Relaxed structures: R-3c Al6Ge5(11-20) on Fd-3m Si(111)

1 cell of Al6Ge5(11-20) on 6 of Si(111), with [1-10-1] along [10-1]; the film is strained by +0.9% and −0.9% in the plane and +0.1% along its normal. The learned potential PET-MAD placed the film on the substrate, for up to three pairs of terminations. DFT then relaxed up to 6 Å on each side of the interface, with the rest of the substrate held and the rest of the film rigid, and the same atoms of each slab alone.

The strained slab of R-3c Al6Ge5(11-20) alone (48 Al and 40 Ge atoms), relaxed in r2SCAN+rVV10:
88
Lattice="-7.6806 0 0 1.9202 -9.9774 0 0 0 34.56" pbc="T T F"
Ge -5.963 -1.148 6.574
Ge 0.436 -4.888 6.734
Ge -2.244 -7.722 6.845
Al 0.158 -7.417 6.976
Al -4.072 -6.066 7.307
Al -5.246 -3.378 7.303
Al -0.276 -2.503 7.271
Al -4.188 -0.005 8.032
Al -1.549 -5.694 8.316
Ge -2.272 -1.648 8.565
Ge 1.192 -8.851 8.748
Ge -3.291 -3.914 8.782
Al -6.615 -0.633 9.036
Ge -5.254 -6.803 9.285
Al 0.837 -4.928 9.326
Al -0.458 -8.647 10.607
Ge -6.784 -2.722 10.555
Ge -2.8 -9.612 10.689
Al -3.312 -7.079 10.729
Ge -1.042 -6.07 10.814
Al -4.519 -4.065 11.017
Al -1.412 -1.603 10.994
Al -0.646 -4.048 12.203
Al -5.149 -1.623 12.206
Ge 1.093 -9.564 12.496
Ge -4.965 -6.082 12.51
Al -4.249 -8.605 12.7
Al 0.374 -7.039 12.695
Ge -2.897 -2.835 12.775
Al -3.076 -5.042 14.013
Al -2.717 -0.623 14.005
Ge -2.557 -8.901 14.504
Ge -1.318 -6.748 14.499
Ge 0.327 -3.913 14.492
Ge -6.122 -1.757 14.499
Al -5.592 -5.609 14.995
Al -0.202 -0.056 14.986
Ge -5.777 -7.824 16.22
Al -1.364 -3.625 16.297
Al -4.431 -2.041 16.304
Ge -3.709 -4.566 16.5
Ge -2.083 -1.101 16.491
Al -3.532 -9.031 16.795
Al -0.344 -6.619 16.79
Al 0.314 -9.037 17.92
Al -4.189 -6.611 17.923
Ge 0.133 -4.575 18.212
Ge -5.925 -1.093 18.227
Al -5.209 -3.616 18.416
Al -0.586 -2.05 18.412
Ge -1.937 -7.824 18.491
Al -1.757 -5.612 19.721
Al -4.036 -0.054 19.73
Ge 1.287 -8.902 20.209
Ge -5.162 -6.745 20.215
Ge -3.517 -3.913 20.221
Ge -2.278 -1.759 20.216
Al 0.758 -5.045 20.703
Al -6.552 -0.62 20.711
Ge -6.737 -2.835 21.936
Al -0.404 -8.614 22.013
Al -3.471 -7.029 22.02
Ge -2.749 -9.555 22.217
Ge -1.123 -6.09 22.207
Al -4.492 -4.042 22.512
Al -1.304 -1.63 22.507
Al -0.611 -4.092 23.705
Al -5.185 -1.583 23.707
Ge 1.042 -9.593 23.94
Ge -4.906 -6.049 23.956
Al -4.318 -8.598 24.104
Al 0.457 -7.043 24.09
Ge -2.897 -2.833 24.071
Al -2.868 -0.801 25.546
Al -2.912 -4.849 25.566
Ge -2.545 -8.876 25.833
Ge -1.322 -6.763 25.813
Ge 0.446 -3.986 26.034
Ge -6.234 -1.687 26.037
Al -0.482 -0.046 26.449
Al -5.298 -5.616 26.464
Ge -5.776 -7.821 27.666
Al -3.856 -9.359 27.914
Al -0.007 -6.258 27.886
Al -1.299 -4.011 27.931
Al -4.49 -1.636 27.922
Ge -3.777 -4.116 27.98
Ge -2.012 -1.534 27.966

The interface (48 Al, 40 Ge, 6 H and 96 Si atoms), relaxed in r2SCAN+rVV10:
190
Lattice="-7.6806 0 0 1.9202 -9.9774 0 0 0 64" pbc="T T F"
H -5.749 -9.972 7.46
H -1.909 -9.972 7.46
H -3.829 -6.646 7.46
H 0.012 -6.646 7.46
H -5.749 -3.32 7.46
H -1.909 -3.32 7.46
Si -5.752 -9.973 8.954
Si -1.912 -9.973 8.954
Si -3.832 -6.648 8.954
Si 0.009 -6.648 8.954
Si -5.752 -3.322 8.954
Si -1.912 -3.322 8.954
Si -3.833 -8.866 9.71
Si 0.008 -8.866 9.71
Si -5.753 -5.54 9.71
Si -1.913 -5.54 9.71
Si -3.833 -2.215 9.71
Si 0.008 -2.215 9.71
Si -3.831 -8.865 12.059
Si 0.009 -8.865 12.059
Si -5.751 -5.539 12.059
Si -1.911 -5.539 12.059
Si -3.831 -2.214 12.059
Si 0.009 -2.214 12.059
Si -5.751 -7.757 12.838
Si -1.911 -7.757 12.838
Si -3.831 -4.431 12.838
Si 0.01 -4.431 12.838
Si -5.751 -1.106 12.838
Si -1.911 -1.106 12.838
Si -5.76 -7.76 15.185
Si -1.92 -7.76 15.185
Si -3.84 -4.434 15.185
Si 0 -4.434 15.185
Si -5.76 -1.109 15.185
Si -1.92 -1.109 15.185
Si -3.84 -6.652 15.969
Si 0 -6.652 15.969
Si -5.76 -3.326 15.969
Si -1.92 -3.326 15.969
Si -3.84 0 15.969
Si 0 0 15.969
Si -3.84 -6.652 18.321
Si 0 -6.652 18.321
Si -5.76 -3.326 18.321
Si -1.92 -3.326 18.321
Si -3.84 0 18.321
Si 0 0 18.321
Si -3.84 -8.869 19.105
Si 0 -8.869 19.105
Si -5.76 -5.543 19.105
Si -1.92 -5.543 19.105
Si -3.84 -2.217 19.105
Si 0 -2.217 19.105
Si -3.84 -8.869 21.456
Si 0 -8.869 21.456
Si -5.76 -5.543 21.456
Si -1.92 -5.543 21.456
Si -3.84 -2.217 21.456
Si 0 -2.217 21.456
Si -5.76 -7.76 22.24
Si -1.92 -7.76 22.24
Si -3.84 -4.434 22.24
Si 0 -4.434 22.24
Si -5.76 -1.109 22.24
Si -1.92 -1.109 22.24
Si -5.76 -7.76 24.592
Si -1.92 -7.76 24.592
Si -3.84 -4.434 24.592
Si 0 -4.434 24.592
Si -5.76 -1.109 24.592
Si -1.92 -1.109 24.592
Si -3.84 -6.652 25.376
Si 0 -6.652 25.376
Si -5.76 -3.326 25.376
Si -1.92 -3.326 25.376
Si -3.84 0 25.376
Si 0 0 25.376
Si -1.93 -9.923 27.745
Si 0.031 -6.624 27.738
Si -5.757 -3.357 27.726
Si -1.91 -3.341 27.718
Si -7.674 -0.006 27.719
Si -3.861 -6.676 27.752
Si -3.843 -2.193 28.386
Si 0.038 -8.833 28.494
Si -1.931 -5.57 28.493
Si 0.017 -2.223 28.481
Si -3.885 -8.875 28.606
Si -5.735 -5.551 28.636
Si -3.851 -2.167 30.681
Si 0.058 -8.799 30.848
Si -1.926 -5.578 30.839
Si 0.037 -2.238 30.822
Si -3.932 -8.907 31.021
Si -5.723 -5.56 31.079
Si -1.908 -1.082 31.424
Si -1.937 -7.81 31.593
Si -0.034 -4.443 31.605
Si -3.76 -4.313 31.601
Si -5.728 -1.189 31.722
Si -5.809 -7.763 32.031
Ge -3.277 -3.43 33.821
Ge -2.23 -0.936 33.755
Al -1.762 -8.728 33.851
Al -0.82 -4.222 33.894
Al -5.193 -1.794 34.11
Al 1.416 -7.729 34.974
Ge -0.968 -6.52 35.008
Al -0.126 -0.727 35.111
Ge -3.626 -9.502 35.272
Ge -6.891 -3.103 35.428
Al -2.984 -4.97 35.783
Al -2.562 -7.657 36.674
Al 0.488 -5.232 36.706
Ge 0.511 -9.476 36.946
Ge -4.872 -6.392 36.925
Al -3.847 -0.57 37.005
Ge -2.95 -2.913 37.166
Al -0.6 -2.061 37.348
Al -5.134 -8.547 38.419
Al -4.792 -4.146 38.425
Ge -1.725 -7.42 39.013
Ge -0.493 -5.263 39.02
Ge -6.529 -2.43 39.025
Ge -5.291 -0.277 39.02
Al 0.036 -9.115 39.515
Al -2.254 -3.563 39.507
Ge -2.069 -1.353 40.74
Al -3.416 -7.131 40.818
Al -6.483 -5.547 40.825
Ge -5.762 -8.073 41.021
Ge -4.136 -4.607 41.011
Al 0.176 -2.56 41.316
Al -4.316 -0.148 41.311
Al -3.659 -2.566 42.441
Al -0.481 -0.14 42.443
Ge -1.92 -8.082 42.733
Ge -0.297 -4.599 42.747
Al 0.419 -7.123 42.937
Al -2.638 -5.557 42.932
Ge -5.909 -1.353 43.012
Al -3.809 -9.118 44.242
Al -6.088 -3.56 44.251
Ge -5.569 -7.419 44.741
Ge -4.331 -5.266 44.737
Ge -2.685 -2.431 44.729
Ge -1.454 -0.274 44.736
Al -1.294 -8.551 45.223
Al -0.924 -4.126 45.232
Ge -1.109 -6.341 46.457
Al -4.376 -2.143 46.534
Al -7.443 -0.558 46.541
Ge -3.176 -9.596 46.728
Ge -6.722 -3.084 46.738
Al 1.136 -7.549 47.032
Al -3.356 -5.136 47.027
Al -2.699 -7.555 48.157
Al 0.479 -5.129 48.16
Ge -2.88 -3.093 48.45
Ge 0.663 -9.588 48.464
Al -3.598 -0.568 48.649
Ge -4.949 -6.341 48.728
Al -0.541 -2.134 48.653
Al -5.128 -8.549 49.967
Al -4.769 -4.129 49.959
Ge -1.725 -7.42 50.446
Ge -0.493 -5.263 50.453
Ge -6.529 -2.43 50.458
Ge -5.291 -0.277 50.453
Al 0.038 -9.117 50.971
Al -2.262 -3.573 50.958
Al -3.304 -7.194 52.336
Al -6.572 -5.436 52.319
Ge -2.111 -1.376 52.305
Ge -5.731 -7.948 52.433
Ge -4.147 -4.706 52.401
Al 0.196 -2.605 52.762
Al -4.389 -0.132 52.786
Al -0.411 -0.068 53.706
Al -3.724 -2.709 53.865
Ge -1.779 -8.106 54.235
Ge -0.393 -4.565 54.261
Al 0.449 -7.044 54.426
Al -2.739 -5.596 54.514
Ge -5.951 -1.332 54.518
Al -3.876 -8.897 55.226
Al -5.937 -3.794 55.237
Ge -5.215 -6.904 55.852
Ge -4.065 -4.862 56.569

The strained slab of R-3c Al6Ge5(11-20) alone (48 Al and 40 Ge atoms), relaxed in r2SCAN+rVV10:
88
Lattice="-7.6806 0 0 1.9202 -9.9774 0 0 0 38.4" pbc="T T F"
Ge 0.772 -9.384 7.459
Ge -2.162 -1.672 7.917
Al -1.374 -8.406 8.336
Al -0.86 -3.589 8.772
Ge -1.317 -6.065 9.303
Al -4.18 -1.856 9.401
Al -7.498 -0.587 9.398
Ge -3.255 -9.44 9.575
Ge -6.335 -3.101 9.629
Al 0.934 -7.817 9.858
Al -3.475 -4.942 10.199
Al 0.403 -5.091 11.039
Al -2.711 -7.472 11.088
Ge -2.863 -2.88 11.435
Ge 0.726 -9.697 11.5
Ge -5.079 -6.39 11.523
Al -0.381 -2.219 11.523
Al -3.642 -0.348 11.56
Al -5.119 -8.54 12.908
Al -4.759 -4.125 12.867
Ge -1.705 -7.401 13.397
Ge -0.473 -5.244 13.403
Ge -6.509 -2.411 13.409
Ge -5.27 -0.258 13.404
Al 0.057 -9.096 13.899
Al -2.234 -3.544 13.891
Ge -2.049 -1.333 15.124
Al -3.396 -7.112 15.201
Al -6.463 -5.528 15.209
Ge -5.741 -8.054 15.405
Ge -4.116 -4.588 15.395
Al 0.197 -2.541 15.7
Al -4.296 -0.129 15.695
Al -3.639 -2.547 16.825
Al -0.461 -0.121 16.827
Ge -1.899 -8.063 17.117
Ge -0.277 -4.58 17.131
Al 0.44 -7.104 17.321
Al -2.618 -5.538 17.316
Ge -5.889 -1.333 17.396
Al -3.789 -9.099 18.626
Al -6.068 -3.541 18.635
Ge -5.549 -7.4 19.125
Ge -4.31 -5.246 19.121
Ge -2.665 -2.412 19.113
Ge -1.433 -0.255 19.12
Al -1.274 -8.532 19.607
Al -0.903 -4.107 19.616
Ge -1.089 -6.322 20.841
Al -4.356 -2.123 20.918
Al -7.423 -0.539 20.925
Ge -3.155 -9.577 21.112
Ge -6.701 -3.065 21.122
Al 1.157 -7.529 21.416
Al -3.336 -5.117 21.411
Al -2.679 -7.536 22.541
Al 0.5 -5.11 22.544
Ge 0.683 -9.569 22.848
Ge -2.859 -3.074 22.833
Al -0.52 -2.115 23.037
Al -3.578 -0.549 23.033
Ge -4.929 -6.322 23.112
Al -4.749 -4.11 24.343
Al -5.108 -8.53 24.351
Ge -1.705 -7.401 24.83
Ge -0.473 -5.244 24.837
Ge -6.509 -2.411 24.842
Ge -5.27 -0.258 24.837
Al -2.241 -3.554 25.342
Al 0.058 -9.098 25.355
Al -3.284 -7.175 26.72
Al -6.552 -5.417 26.703
Ge -2.091 -1.357 26.689
Ge -5.711 -7.929 26.817
Ge -4.127 -4.687 26.785
Al 0.216 -2.586 27.146
Al -4.368 -0.113 27.17
Al -0.391 -0.048 28.09
Al -3.703 -2.69 28.249
Ge -1.759 -8.087 28.619
Ge -0.373 -4.546 28.645
Al 0.47 -7.024 28.81
Al -2.719 -5.577 28.898
Ge -5.93 -1.313 28.902
Al -3.856 -8.878 29.61
Al -5.917 -3.775 29.621
Ge -5.194 -6.884 30.236
Ge -4.044 -4.843 30.953
